Relaxed surfaces of AcBiAsAgMg (P3m1)

Miller indices refer to the conventional cell with roughly a = 4.6 Å, c = 7.6 Å. A slab's termination, or an adsorbate's site, needn't be the most stable one. Unless it was free, the lattice is the bulk crystal's, which may come from another functional.

A (01-11) slab (4 Ac, 4 Ag, 4 As, 4 Bi and 4 Mg atoms), relaxed in r2SCAN+rVV10 with the first 10 atoms held:
20
Lattice="4.6305 0 0 -2.3152 8.5462 0 0 0 28.4764" pbc="T T F"
Ag 0 7.101 11.441
As 2.315 8.408 12.26
Ac 2.315 1.919 12.681
Bi 0 4.46 12.844
Mg 2.315 6.086 13.494
Ag 0 0.436 14.982
As 2.315 1.744 15.801
Ac 0 3.8 16.222
Bi 2.315 6.342 16.386
Mg 0 7.968 17.035
Ag 2.316 5.318 8.769
As 0 6.571 8.803
Ac 0 0.039 9.181
Bi 2.315 2.492 9.211
Mg 0 4.099 9.911
Ag 2.315 2.326 18.469
As 0 3.694 19.373
Ac 2.315 5.732 19.611
Mg 0 1.221 19.994
Bi 0 8.181 20.133

A (11-20) slab (6 Ac, 6 Ag, 6 As, 6 Bi and 6 Mg atoms), relaxed in r2SCAN+rVV10:
30
Lattice="7.5469 0 0 0 8.0203 0 0 0 27.3762" pbc="T T F"
Bi 2.207 5.433 7.597
As 5.972 2.625 7.95
Ac 7.504 8.004 8.044
Mg 3.421 2.885 8.147
Ag 5.019 5.122 8.374
Ac 0.118 4.015 10.128
Mg 3.273 6.623 10.065
Bi 2.184 1.287 10.165
Ag 5.238 1.371 10.25
As 5.976 6.71 10.279
Mg 3.369 2.674 12.526
As 5.996 2.69 12.524
Bi 2.254 5.361 12.517
Ac 0.065 0.012 12.59
Ag 5.233 5.346 12.56
Ag 5.233 1.336 14.816
Ac 0.065 4.022 14.787
Bi 2.254 1.351 14.859
Mg 3.369 6.684 14.85
As 5.996 6.7 14.852
As 5.976 2.7 17.097
Ag 5.238 5.381 17.126
Ac 0.118 0.005 17.248
Bi 2.184 5.297 17.211
Mg 3.273 2.613 17.312
Ag 5.019 1.112 19.002
Mg 3.421 6.895 19.229
Ac 7.504 3.994 19.332
As 5.972 6.635 19.426
Bi 2.207 1.422 19.779

A (01-12) slab (6 Ac, 6 Ag, 6 As, 6 Bi and 6 Mg atoms), relaxed in r2SCAN+rVV10 with the first 10 atoms held:
30
Lattice="4.6305 0 0 0 11.0127 0 0 0 30.4657" pbc="T T F"
Bi 2.315 8.328 13.396
Mg 0 10.077 13.488
Ag 0 2.285 13.967
Ac 0 5.87 14.059
As 2.315 3.787 14.321
Bi 0 0.236 16.144
Mg 2.315 1.985 16.236
Ag 2.315 5.206 16.715
Ac 2.315 8.79 16.807
As 0 6.707 17.069
Bi 2.315 2.46 7.686
Mg 0 3.949 8.205
Ac 0 0.107 8.582
As 2.315 9.058 8.811
Ag 0 7.864 9.128
Bi 0 5.417 10.65
Mg 2.315 7.202 10.733
Ag 2.315 10.383 11.191
Ac 2.315 2.93 11.277
As 0 0.875 11.583
Bi 2.315 3.209 18.901
Mg 0 4.992 19.126
Ac 0 0.716 19.526
Ag 0 8.058 19.467
As 2.315 9.613 19.829
Mg 2.315 7.565 21.354
Bi 0 6.101 21.936
Ag 2.315 0.261 21.986
Ac 2.315 3.532 22.222
As 0 1.529 22.495

A (01-13) slab (6 Ac, 6 Ag, 6 As, 6 Bi and 6 Mg atoms), relaxed in r2SCAN+rVV10 with the first 13 atoms held:
30
Lattice="4.6305 0 0 -2.3152 14.2016 0 0 0 28.4897" pbc="T T F"
Ag 0 14.087 12.008
As 0 1.427 12.066
Mg 0 10.834 12.162
Bi 2.315 9.1 12.41
Ac 0 6.816 13.536
Ag 0 3.282 14.139
As 2.315 4.824 14.197
Mg 0 0.029 14.293
Bi 0 12.498 14.541
Ac 2.315 10.213 15.667
Ag 2.315 6.679 16.27
As 0 8.221 16.328
Mg 2.315 3.426 16.424
Bi 2.315 2.187 7.936
Mg 0 3.73 8.136
Ac 0 0.067 9.292
As 0 12.296 9.916
Bi 0 5.766 10.112
Mg 2.315 7.316 10.253
Ag 2.315 11.179 10.425
Ac 2.315 3.387 11.375
Bi 0 1.692 16.635
Ac 0 13.541 17.799
Mg 0 6.455 18.202
Ag 0 10.233 18.189
As 2.315 11.515 18.477
Bi 2.315 5.099 18.968
Ac 0 2.653 19.837
Ag 2.315 13.583 20.236
As 2.315 0.776 20.512
